Relaxed structures from a DFT study of the reaction Si3H8(g) → Si3H7* + H* (dissociative adsorption) at the two atoms of one dimer (bare Si and bare Si) on otherwise H-covered Si(001)-2×1

They can include metastable forms, forms that only their symmetry keeps from distorting, and reference structures, such as a clean host or a free molecule. Many lattices were held, and may come from another functional. Learned potentials proposed many of the starting structures, and made any amorphous part.

A slab (54 H and 115 Si atoms), relaxed in r2SCAN+rVV10 with the first 64 atoms held:
169
Lattice="15.3748 0 0 0 15.3748 0 0 0 27.5" pbc="T T F"
H 1.922 0.789 6
H 5.766 0.789 6
H 9.609 0.789 6
H 13.453 0.789 6
H 1.922 3.055 6
H 5.766 3.055 6
H 9.609 3.055 6
H 13.453 3.055 6
H 1.922 4.633 6
H 5.766 4.633 6
H 9.609 4.633 6
H 13.453 4.633 6
H 1.922 6.899 6
H 5.766 6.899 6
H 9.609 6.899 6
H 13.453 6.899 6
H 1.922 8.476 6
H 5.766 8.476 6
H 9.609 8.476 6
H 13.453 8.476 6
H 1.922 10.742 6
H 5.766 10.742 6
H 9.609 10.742 6
H 13.453 10.742 6
H 1.922 12.32 6
H 5.766 12.32 6
H 9.609 12.32 6
H 13.453 12.32 6
H 1.922 14.586 6
H 5.766 14.586 6
H 9.609 14.586 6
H 13.453 14.586 6
Si 1.922 1.922 6.968
Si 5.766 1.922 6.968
Si 9.609 1.922 6.968
Si 13.453 1.922 6.968
Si 1.922 5.766 6.968
Si 5.766 5.766 6.968
Si 9.609 5.766 6.968
Si 13.453 5.766 6.968
Si 1.922 9.609 6.968
Si 5.766 9.609 6.968
Si 9.609 9.609 6.968
Si 13.453 9.609 6.968
Si 1.922 13.453 6.968
Si 5.766 13.453 6.968
Si 9.609 13.453 6.968
Si 13.453 13.453 6.968
Si 0 1.922 8.327
Si 3.844 1.922 8.327
Si 7.687 1.922 8.327
Si 11.531 1.922 8.327
Si 0 5.766 8.327
Si 3.844 5.766 8.327
Si 7.687 5.766 8.327
Si 11.531 5.766 8.327
Si 0 9.609 8.327
Si 3.844 9.609 8.327
Si 7.687 9.609 8.327
Si 11.531 9.609 8.327
Si 0 13.453 8.327
Si 3.844 13.453 8.327
Si 7.687 13.453 8.327
Si 11.531 13.453 8.327
Si 3.876 -0.001 9.683
Si 7.654 0.001 9.681
Si 11.566 0 9.68
Si 15.343 0.001 9.68
Si 3.873 3.843 9.682
Si 7.652 3.843 9.679
Si 11.566 3.843 9.681
Si 15.338 3.845 9.685
Si 3.875 7.688 9.684
Si 7.661 7.688 9.685
Si 11.567 7.688 9.685
Si 15.34 7.687 9.684
Si 3.873 11.531 9.683
Si 7.651 11.532 9.68
Si 11.564 11.53 9.684
Si 15.339 11.53 9.684
Si 9.61 0.001 10.948
Si 9.608 3.838 10.944
Si 9.604 11.534 10.949
Si 1.922 -0.001 10.955
Si 1.919 3.844 10.955
Si 1.921 7.688 10.956
Si 9.613 7.688 10.963
Si 1.919 11.53 10.957
Si 13.456 0.003 11.119
Si 5.763 3.841 11.118
Si 13.45 3.85 11.13
Si 5.769 7.689 11.121
Si 13.455 7.687 11.13
Si 5.764 11.533 11.122
Si 13.451 11.526 11.128
Si 5.766 15.373 11.123
Si 1.921 1.922 12.269
Si 9.615 1.921 12.261
Si 1.918 5.766 12.27
Si 9.641 5.756 12.265
Si 1.919 9.608 12.273
Si 9.641 9.616 12.274
Si 1.922 13.452 12.27
Si 9.61 13.456 12.259
Si 5.764 1.921 12.522
Si 13.452 1.923 12.521
Si 5.756 5.765 12.515
Si 13.437 5.77 12.538
Si 5.761 9.61 12.523
Si 13.441 9.606 12.536
Si 5.767 13.451 12.527
Si 13.457 13.456 12.515
Si 7.801 1.917 13.749
Si 7.794 5.724 13.736
Si 11.426 13.459 13.743
Si 0.108 1.922 13.762
Si 3.733 1.921 13.762
Si 11.423 1.929 13.761
Si 0.104 5.767 13.763
Si 3.732 5.764 13.763
Si 11.413 5.827 13.797
Si 0.104 9.606 13.767
Si 3.732 9.611 13.766
Si 11.42 9.556 13.795
Si 7.798 9.653 13.757
Si 0.109 13.452 13.761
Si 3.734 13.453 13.764
Si 7.804 13.453 13.76
Si 8.657 7.681 14.695
Si 0.716 0 14.979
Si 3.124 0 14.98
Si 8.411 0.001 14.975
Si 10.818 0.001 14.971
Si 0.715 3.845 14.979
Si 3.123 3.842 14.98
Si 8.426 3.826 14.974
Si 10.834 3.862 14.973
Si 0.718 7.685 14.986
Si 3.126 7.686 14.981
Si 0.713 11.53 14.981
Si 3.121 11.533 14.982
Si 8.451 11.55 14.992
Si 10.861 11.531 14.962
Si 10.968 7.693 15.204
H 7.895 7.738 16.29
H 11.406 11.59 16.35
H 0.184 -0.001 16.374
H 3.658 0.002 16.374
H 7.875 0.005 16.368
H 0.185 3.842 16.375
H 3.658 3.843 16.374
H 7.86 3.826 16.356
H 11.341 3.834 16.378
H 0.197 7.681 16.384
H 3.666 7.685 16.374
H 0.182 11.533 16.377
H 3.657 11.532 16.376
H 7.896 11.539 16.378
H 11.351 15.369 16.365
H 9.145 5.877 17.249
H 13.177 8.821 17.376
H 9.939 9.994 17.462
Si 8.611 7.212 17.594
H 12.42 6.604 18.06
Si 12.357 8.057 18.347
Si 10.143 8.807 18.33
H 7.388 7.036 18.432
H 12.929 8.285 19.707
H 9.692 9.201 19.701

A slab (54 H and 115 Si atoms), relaxed in r2SCAN+rVV10 with the first 64 atoms held:
169
Lattice="15.3748 0 0 0 15.3748 0 0 0 27.5" pbc="T T F"
H 1.922 0.789 6
H 5.766 0.789 6
H 9.609 0.789 6
H 13.453 0.789 6
H 1.922 3.055 6
H 5.766 3.055 6
H 9.609 3.055 6
H 13.453 3.055 6
H 1.922 4.633 6
H 5.766 4.633 6
H 9.609 4.633 6
H 13.453 4.633 6
H 1.922 6.899 6
H 5.766 6.899 6
H 9.609 6.899 6
H 13.453 6.899 6
H 1.922 8.476 6
H 5.766 8.476 6
H 9.609 8.476 6
H 13.453 8.476 6
H 1.922 10.742 6
H 5.766 10.742 6
H 9.609 10.742 6
H 13.453 10.742 6
H 1.922 12.32 6
H 5.766 12.32 6
H 9.609 12.32 6
H 13.453 12.32 6
H 1.922 14.586 6
H 5.766 14.586 6
H 9.609 14.586 6
H 13.453 14.586 6
Si 1.922 1.922 6.968
Si 5.766 1.922 6.968
Si 9.609 1.922 6.968
Si 13.453 1.922 6.968
Si 1.922 5.766 6.968
Si 5.766 5.766 6.968
Si 9.609 5.766 6.968
Si 13.453 5.766 6.968
Si 1.922 9.609 6.968
Si 5.766 9.609 6.968
Si 9.609 9.609 6.968
Si 13.453 9.609 6.968
Si 1.922 13.453 6.968
Si 5.766 13.453 6.968
Si 9.609 13.453 6.968
Si 13.453 13.453 6.968
Si 0 1.922 8.327
Si 3.844 1.922 8.327
Si 7.687 1.922 8.327
Si 11.531 1.922 8.327
Si 0 5.766 8.327
Si 3.844 5.766 8.327
Si 7.687 5.766 8.327
Si 11.531 5.766 8.327
Si 0 9.609 8.327
Si 3.844 9.609 8.327
Si 7.687 9.609 8.327
Si 11.531 9.609 8.327
Si 0 13.453 8.327
Si 3.844 13.453 8.327
Si 7.687 13.453 8.327
Si 11.531 13.453 8.327
Si 3.876 0.001 9.681
Si 7.654 0.001 9.679
Si 11.565 0 9.682
Si 15.342 0 9.682
Si 3.874 3.844 9.682
Si 7.649 3.842 9.678
Si 11.563 3.843 9.681
Si 15.341 3.844 9.682
Si 3.875 7.687 9.683
Si 7.657 7.689 9.683
Si 11.565 7.688 9.685
Si 15.341 7.688 9.684
Si 3.876 11.531 9.683
Si 7.658 11.529 9.685
Si 11.565 11.53 9.685
Si 15.342 11.53 9.685
Si 9.608 0 10.949
Si 9.604 3.838 10.945
Si 1.922 0.001 10.953
Si 1.92 3.845 10.956
Si 1.921 7.689 10.958
Si 9.611 7.69 10.957
Si 1.922 11.53 10.957
Si 9.613 11.525 10.961
Si 5.766 0.003 11.118
Si 13.454 -0.001 11.122
Si 5.763 3.843 11.121
Si 13.452 3.844 11.122
Si 5.766 7.686 11.12
Si 13.454 7.691 11.129
Si 5.766 11.531 11.121
Si 13.452 11.529 11.129
Si 1.921 1.922 12.268
Si 9.607 1.921 12.264
Si 1.918 5.767 12.27
Si 9.6 5.758 12.254
Si 1.923 9.61 12.275
Si 9.622 9.605 12.286
Si 1.925 13.455 12.267
Si 9.608 13.454 12.263
Si 5.765 1.923 12.522
Si 13.453 1.921 12.522
Si 5.763 5.764 12.522
Si 13.452 5.766 12.523
Si 5.769 9.606 12.518
Si 13.456 9.611 12.54
Si 5.768 13.457 12.515
Si 13.456 13.453 12.525
Si 11.409 5.761 13.738
Si 0.109 1.923 13.762
Si 3.733 1.924 13.761
Si 7.797 1.924 13.759
Si 11.42 1.921 13.755
Si 0.106 5.769 13.766
Si 3.733 5.766 13.761
Si 7.796 5.762 13.757
Si 0.115 9.614 13.778
Si 3.743 9.606 13.759
Si 7.796 9.609 13.76
Si 11.43 9.602 13.797
Si 0.115 13.457 13.762
Si 3.742 13.46 13.755
Si 7.795 13.458 13.754
Si 11.42 13.459 13.754
Si 0.72 0.003 14.981
Si 3.127 0.002 14.978
Si 8.403 0.002 14.976
Si 10.81 0.002 14.976
Si 0.715 3.845 14.98
Si 3.123 3.845 14.979
Si 8.408 3.844 14.979
Si 10.815 3.843 14.97
Si 0.721 7.687 14.989
Si 3.129 7.687 14.981
Si 8.403 7.685 14.973
Si 10.81 7.664 14.998
Si 0.751 11.541 14.976
Si 3.151 11.535 14.968
Si 8.391 11.535 14.973
Si 10.794 11.545 14.972
H 13.512 10.077 16.22
H 0.187 0 16.375
H 3.663 0.002 16.371
H 7.868 0.001 16.37
H 11.346 0.003 16.369
H 0.182 3.843 16.375
H 3.658 3.844 16.373
H 7.875 3.844 16.373
H 11.36 3.838 16.359
H 0.193 7.68 16.385
H 3.667 7.685 16.374
H 7.871 7.679 16.369
H 3.677 11.536 16.365
H 7.863 11.538 16.369
H 0.27 11.571 16.387
H 11.295 11.597 16.375
H 12.916 6.75 17.166
Si 11.527 7.293 17.196
Si 13.423 10.357 17.68
H 10.641 6.233 17.756
H 13.401 11.827 17.88
H 14.636 9.797 18.329
H 10.284 10.002 18.274
Si 11.54 9.236 18.485
H 11.673 8.93 19.934

A slab (54 H and 115 Si atoms), relaxed in r2SCAN+rVV10 with the first 64 atoms held:
169
Lattice="15.3748 0 0 0 15.3748 0 0 0 27.5" pbc="T T F"
H 1.922 0.789 6
H 5.766 0.789 6
H 9.609 0.789 6
H 13.453 0.789 6
H 1.922 3.055 6
H 5.766 3.055 6
H 9.609 3.055 6
H 13.453 3.055 6
H 1.922 4.633 6
H 5.766 4.633 6
H 9.609 4.633 6
H 13.453 4.633 6
H 1.922 6.899 6
H 5.766 6.899 6
H 9.609 6.899 6
H 13.453 6.899 6
H 1.922 8.476 6
H 5.766 8.476 6
H 9.609 8.476 6
H 13.453 8.476 6
H 1.922 10.742 6
H 5.766 10.742 6
H 9.609 10.742 6
H 13.453 10.742 6
H 1.922 12.32 6
H 5.766 12.32 6
H 9.609 12.32 6
H 13.453 12.32 6
H 1.922 14.586 6
H 5.766 14.586 6
H 9.609 14.586 6
H 13.453 14.586 6
Si 1.922 1.922 6.968
Si 5.766 1.922 6.968
Si 9.609 1.922 6.968
Si 13.453 1.922 6.968
Si 1.922 5.766 6.968
Si 5.766 5.766 6.968
Si 9.609 5.766 6.968
Si 13.453 5.766 6.968
Si 1.922 9.609 6.968
Si 5.766 9.609 6.968
Si 9.609 9.609 6.968
Si 13.453 9.609 6.968
Si 1.922 13.453 6.968
Si 5.766 13.453 6.968
Si 9.609 13.453 6.968
Si 13.453 13.453 6.968
Si 0 1.922 8.327
Si 3.844 1.922 8.327
Si 7.687 1.922 8.327
Si 11.531 1.922 8.327
Si 0 5.766 8.327
Si 3.844 5.766 8.327
Si 7.687 5.766 8.327
Si 11.531 5.766 8.327
Si 0 9.609 8.327
Si 3.844 9.609 8.327
Si 7.687 9.609 8.327
Si 11.531 9.609 8.327
Si 0 13.453 8.327
Si 3.844 13.453 8.327
Si 7.687 13.453 8.327
Si 11.531 13.453 8.327
Si 3.876 -0.001 9.683
Si 7.654 0 9.682
Si 11.566 0 9.68
Si 15.343 0.001 9.681
Si 3.873 3.844 9.682
Si 7.652 3.843 9.679
Si 11.566 3.843 9.681
Si 15.338 3.845 9.685
Si 3.875 7.688 9.684
Si 7.661 7.688 9.685
Si 11.566 7.687 9.685
Si 15.339 7.687 9.684
Si 3.873 11.531 9.683
Si 7.651 11.532 9.679
Si 11.564 11.531 9.683
Si 15.338 11.53 9.684
Si 9.61 0 10.949
Si 9.608 3.839 10.945
Si 9.604 11.534 10.948
Si 1.921 0 10.955
Si 1.919 3.844 10.955
Si 1.92 7.687 10.956
Si 9.613 7.687 10.963
Si 1.919 11.53 10.956
Si 13.455 0.002 11.119
Si 5.763 3.841 11.119
Si 13.449 3.85 11.13
Si 5.769 7.689 11.121
Si 13.454 7.687 11.13
Si 5.764 11.533 11.122
Si 13.45 11.526 11.128
Si 5.766 15.373 11.124
Si 1.921 1.922 12.269
Si 9.616 1.921 12.261
Si 1.918 5.765 12.27
Si 9.641 5.756 12.267
Si 1.919 9.609 12.271
Si 9.641 9.616 12.273
Si 1.921 13.453 12.269
Si 9.611 13.454 12.26
Si 5.763 1.922 12.523
Si 13.452 1.923 12.521
Si 5.757 5.766 12.517
Si 13.435 5.77 12.538
Si 5.761 9.609 12.524
Si 13.44 9.606 12.534
Si 5.767 13.451 12.527
Si 13.456 13.456 12.515
Si 7.801 1.917 13.749
Si 7.796 5.724 13.741
Si 11.426 13.457 13.745
Si 0.108 1.922 13.761
Si 3.733 1.922 13.763
Si 11.423 1.929 13.761
Si 0.103 5.767 13.762
Si 3.73 5.765 13.764
Si 11.413 5.83 13.799
Si 0.104 9.607 13.764
Si 3.731 9.61 13.766
Si 11.42 9.554 13.794
Si 7.799 9.652 13.756
Si 0.108 13.452 13.761
Si 3.733 13.453 13.763
Si 7.804 13.451 13.761
Si 8.665 7.683 14.695
Si 0.715 0 14.979
Si 3.123 0 14.981
Si 8.411 0 14.975
Si 10.818 0.001 14.971
Si 0.714 3.845 14.979
Si 3.121 3.843 14.981
Si 8.428 3.824 14.976
Si 10.836 3.863 14.973
Si 0.716 7.686 14.982
Si 3.123 7.687 14.981
Si 0.713 11.529 14.98
Si 3.121 11.533 14.982
Si 8.451 11.547 14.993
Si 10.861 11.527 14.963
Si 10.977 7.696 15.213
H 7.894 7.755 16.275
H 0.182 0 16.373
H 3.657 0 16.375
H 7.876 0.004 16.369
H 0.183 3.842 16.375
H 3.657 3.845 16.374
H 7.863 3.82 16.357
H 11.344 3.835 16.379
H 0.19 7.683 16.379
H 3.663 7.686 16.374
H 0.181 11.532 16.375
H 3.656 11.532 16.376
H 7.896 11.536 16.38
H 11.403 11.582 16.353
H 11.351 15.37 16.366
H 9.123 5.877 17.229
H 13.162 8.795 17.503
H 9.942 9.989 17.526
Si 8.587 7.209 17.58
H 12.383 6.567 18.117
H 7.346 7.029 18.389
Si 12.318 8.013 18.437
Si 10.111 8.783 18.374
H 9.624 9.146 19.741
H 12.849 8.208 19.818

A slab (54 H and 115 Si atoms), relaxed in r2SCAN+rVV10 with the first 64 atoms held:
169
Lattice="15.3748 0 0 0 15.3748 0 0 0 27.5" pbc="T T F"
H 1.922 0.789 6
H 5.766 0.789 6
H 9.609 0.789 6
H 13.453 0.789 6
H 1.922 3.055 6
H 5.766 3.055 6
H 9.609 3.055 6
H 13.453 3.055 6
H 1.922 4.633 6
H 5.766 4.633 6
H 9.609 4.633 6
H 13.453 4.633 6
H 1.922 6.899 6
H 5.766 6.899 6
H 9.609 6.899 6
H 13.453 6.899 6
H 1.922 8.476 6
H 5.766 8.476 6
H 9.609 8.476 6
H 13.453 8.476 6
H 1.922 10.742 6
H 5.766 10.742 6
H 9.609 10.742 6
H 13.453 10.742 6
H 1.922 12.32 6
H 5.766 12.32 6
H 9.609 12.32 6
H 13.453 12.32 6
H 1.922 14.586 6
H 5.766 14.586 6
H 9.609 14.586 6
H 13.453 14.586 6
Si 1.922 1.922 6.968
Si 5.766 1.922 6.968
Si 9.609 1.922 6.968
Si 13.453 1.922 6.968
Si 1.922 5.766 6.968
Si 5.766 5.766 6.968
Si 9.609 5.766 6.968
Si 13.453 5.766 6.968
Si 1.922 9.609 6.968
Si 5.766 9.609 6.968
Si 9.609 9.609 6.968
Si 13.453 9.609 6.968
Si 1.922 13.453 6.968
Si 5.766 13.453 6.968
Si 9.609 13.453 6.968
Si 13.453 13.453 6.968
Si 0 1.922 8.327
Si 3.844 1.922 8.327
Si 7.687 1.922 8.327
Si 11.531 1.922 8.327
Si 0 5.766 8.327
Si 3.844 5.766 8.327
Si 7.687 5.766 8.327
Si 11.531 5.766 8.327
Si 0 9.609 8.327
Si 3.844 9.609 8.327
Si 7.687 9.609 8.327
Si 11.531 9.609 8.327
Si 0 13.453 8.327
Si 3.844 13.453 8.327
Si 7.687 13.453 8.327
Si 11.531 13.453 8.327
Si 3.875 0 9.681
Si 7.653 -0.001 9.682
Si 11.563 0 9.682
Si 15.341 0 9.684
Si 3.882 3.846 9.686
Si 7.653 3.844 9.683
Si 11.567 3.843 9.679
Si 15.346 3.844 9.683
Si 3.879 7.687 9.685
Si 7.649 7.686 9.684
Si 11.557 7.687 9.683
Si 15.344 7.687 9.682
Si 3.882 11.529 9.686
Si 7.65 11.533 9.68
Si 11.565 11.532 9.678
Si 15.346 11.532 9.681
Si 9.613 3.839 10.946
Si 9.608 11.541 10.941
Si 1.922 0 10.955
Si 1.925 3.844 10.956
Si 1.923 7.687 10.956
Si 9.603 7.685 10.958
Si 1.925 11.53 10.956
Si 9.609 15.373 10.953
Si 5.763 -0.001 11.12
Si 13.451 0 11.124
Si 13.454 3.841 11.12
Si 5.771 3.853 11.135
Si 5.764 7.687 11.132
Si 13.45 7.685 11.116
Si 5.77 11.522 11.135
Si 13.455 11.537 11.116
Si 1.922 1.922 12.269
Si 9.606 1.921 12.262
Si 1.925 5.766 12.272
Si 9.577 5.757 12.269
Si 1.925 9.608 12.271
Si 9.563 9.621 12.253
Si 1.922 13.452 12.269
Si 9.607 13.452 12.267
Si 5.763 1.921 12.519
Si 13.451 1.923 12.525
Si 5.787 5.774 12.546
Si 13.459 5.766 12.519
Si 5.786 9.601 12.546
Si 13.463 9.61 12.508
Si 5.765 13.452 12.521
Si 13.45 13.452 12.526
Si 11.421 5.73 13.745
Si 11.415 9.655 13.706
Si 0.109 1.922 13.762
Si 3.734 1.922 13.762
Si 7.793 1.922 13.752
Si 11.415 1.921 13.758
Si 0.11 5.765 13.764
Si 3.74 5.769 13.765
Si 7.813 5.837 13.807
Si 7.812 9.536 13.807
Si 0.109 9.611 13.762
Si 3.739 9.606 13.764
Si 7.794 13.446 13.759
Si 0.109 13.453 13.761
Si 3.734 13.452 13.762
Si 11.417 13.45 13.764
Si 10.544 7.7 14.663
Si 0.717 -0.001 14.979
Si 3.124 0 14.979
Si 8.397 -0.001 14.972
Si 10.805 0 14.978
Si 0.719 3.842 14.981
Si 3.127 3.845 14.98
Si 10.775 3.83 14.982
Si 8.368 3.856 14.964
Si 0.715 7.688 14.98
Si 3.123 7.688 14.985
Si 0.718 11.532 14.98
Si 3.125 11.529 14.98
Si 8.376 11.511 14.97
Si 10.784 11.531 14.979
Si 8.252 7.687 15.26
H 11.517 7.995 16.15
H 0.182 -0.001 16.373
H 3.655 0 16.374
H 7.865 0.002 16.367
H 11.339 0.004 16.372
H 0.183 3.844 16.375
H 3.655 3.841 16.376
H 7.846 3.81 16.363
H 11.324 3.832 16.372
H 0.171 7.69 16.373
H 3.648 7.689 16.382
H 0.181 11.53 16.373
H 3.654 11.532 16.376
H 7.861 11.547 16.371
H 11.344 11.491 16.363
H 12.815 6.112 16.885
Si 11.891 7.149 17.399
H 9.207 5.488 17.649
H 9.238 9.573 17.827
H 12.643 8.162 18.184
Si 9.901 6.531 18.437
H 7.27 8.37 18.627
Si 8.734 8.536 18.76
H 10.316 5.947 19.744
H 9.047 8.989 20.145

A slab (54 H and 115 Si atoms), relaxed in r2SCAN+rVV10 with the first 64 atoms held:
169
Lattice="15.3748 0 0 0 15.3748 0 0 0 27.5" pbc="T T F"
H 1.922 0.789 6
H 5.766 0.789 6
H 9.609 0.789 6
H 13.453 0.789 6
H 1.922 3.055 6
H 5.766 3.055 6
H 9.609 3.055 6
H 13.453 3.055 6
H 1.922 4.633 6
H 5.766 4.633 6
H 9.609 4.633 6
H 13.453 4.633 6
H 1.922 6.899 6
H 5.766 6.899 6
H 9.609 6.899 6
H 13.453 6.899 6
H 1.922 8.476 6
H 5.766 8.476 6
H 9.609 8.476 6
H 13.453 8.476 6
H 1.922 10.742 6
H 5.766 10.742 6
H 9.609 10.742 6
H 13.453 10.742 6
H 1.922 12.32 6
H 5.766 12.32 6
H 9.609 12.32 6
H 13.453 12.32 6
H 1.922 14.586 6
H 5.766 14.586 6
H 9.609 14.586 6
H 13.453 14.586 6
Si 1.922 1.922 6.968
Si 5.766 1.922 6.968
Si 9.609 1.922 6.968
Si 13.453 1.922 6.968
Si 1.922 5.766 6.968
Si 5.766 5.766 6.968
Si 9.609 5.766 6.968
Si 13.453 5.766 6.968
Si 1.922 9.609 6.968
Si 5.766 9.609 6.968
Si 9.609 9.609 6.968
Si 13.453 9.609 6.968
Si 1.922 13.453 6.968
Si 5.766 13.453 6.968
Si 9.609 13.453 6.968
Si 13.453 13.453 6.968
Si 0 1.922 8.327
Si 3.844 1.922 8.327
Si 7.687 1.922 8.327
Si 11.531 1.922 8.327
Si 0 5.766 8.327
Si 3.844 5.766 8.327
Si 7.687 5.766 8.327
Si 11.531 5.766 8.327
Si 0 9.609 8.327
Si 3.844 9.609 8.327
Si 7.687 9.609 8.327
Si 11.531 9.609 8.327
Si 0 13.453 8.327
Si 3.844 13.453 8.327
Si 7.687 13.453 8.327
Si 11.531 13.453 8.327
Si 3.877 -0.001 9.68
Si 7.654 -0.001 9.682
Si 11.561 0 9.683
Si 15.34 0 9.684
Si 3.882 3.846 9.685
Si 7.656 3.844 9.684
Si 11.566 3.843 9.68
Si 15.343 3.845 9.685
Si 3.877 7.687 9.684
Si 7.649 7.686 9.682
Si 11.557 7.686 9.684
Si 15.342 7.686 9.683
Si 3.881 11.53 9.684
Si 7.65 11.533 9.679
Si 11.564 11.533 9.678
Si 15.343 11.531 9.682
Si 9.607 11.542 10.94
Si 9.608 0.001 10.957
Si 1.925 3.844 10.955
Si 9.615 3.843 10.952
Si 1.921 7.685 10.957
Si 9.603 7.687 10.956
Si 1.924 11.532 10.953
Si 1.922 15.373 10.952
Si 13.449 0 11.125
Si 13.452 3.844 11.125
Si 5.771 3.851 11.131
Si 5.762 7.688 11.127
Si 13.449 7.684 11.12
Si 5.768 11.525 11.13
Si 13.451 11.534 11.119
Si 5.764 15.373 11.12
Si 9.562 9.622 12.25
Si 1.926 1.92 12.265
Si 9.606 1.924 12.268
Si 1.924 5.763 12.276
Si 9.577 5.764 12.274
Si 1.925 9.61 12.266
Si 1.921 13.452 12.269
Si 9.604 13.453 12.267
Si 5.768 1.92 12.517
Si 13.449 1.923 12.527
Si 5.787 5.773 12.537
Si 13.452 5.767 12.529
Si 5.783 9.604 12.536
Si 13.448 9.606 12.513
Si 5.765 13.452 12.521
Si 13.448 13.452 12.526
Si 11.399 9.643 13.721
Si 0.112 1.916 13.754
Si 3.74 1.917 13.757
Si 7.793 1.928 13.759
Si 11.415 1.925 13.766
Si 11.415 5.743 13.767
Si 0.108 5.754 13.774
Si 3.746 5.766 13.76
Si 7.807 5.845 13.803
Si 7.805 9.534 13.796
Si 0.105 9.615 13.751
Si 3.74 9.608 13.758
Si 3.734 13.45 13.761
Si 7.793 13.446 13.762
Si 0.107 13.451 13.761
Si 11.414 13.452 13.764
Si 10.489 7.703 14.676
Si 8.396 0 14.975
Si 10.803 0 14.981
Si 0.738 3.826 14.977
Si 3.141 3.841 14.974
Si 10.769 3.836 14.987
Si 8.363 3.868 14.967
Si 0.733 7.694 14.953
Si 3.135 7.687 14.978
Si 0.717 11.529 14.978
Si 3.125 11.526 14.978
Si 8.37 11.505 14.966
Si 10.776 11.532 14.974
Si 0.719 15.372 14.978
Si 3.126 15.373 14.978
Si 8.199 7.693 15.269
H 13.681 5.411 16.327
H 13.215 9.021 16.335
H 0.183 0.003 16.371
H 3.657 0 16.373
H 7.865 0.001 16.37
H 11.337 0 16.375
H 0.223 3.787 16.378
H 3.666 3.838 16.372
H 7.851 3.838 16.37
H 11.306 3.843 16.38
H 0.198 7.729 16.35
H 3.645 7.69 16.381
H 11.172 7.727 16.374
H 0.178 11.522 16.371
H 3.652 11.528 16.374
H 7.863 11.529 16.371
H 11.332 11.495 16.361
Si 12.437 8.094 17.188
Si 13.494 6.069 17.645
H 1.28 5.835 17.982
H 11.88 8.812 18.359
H 12.55 5.258 18.457
Si 0.155 6.387 18.775
H 0.385 7.833 19.013
H 0.088 5.693 20.086
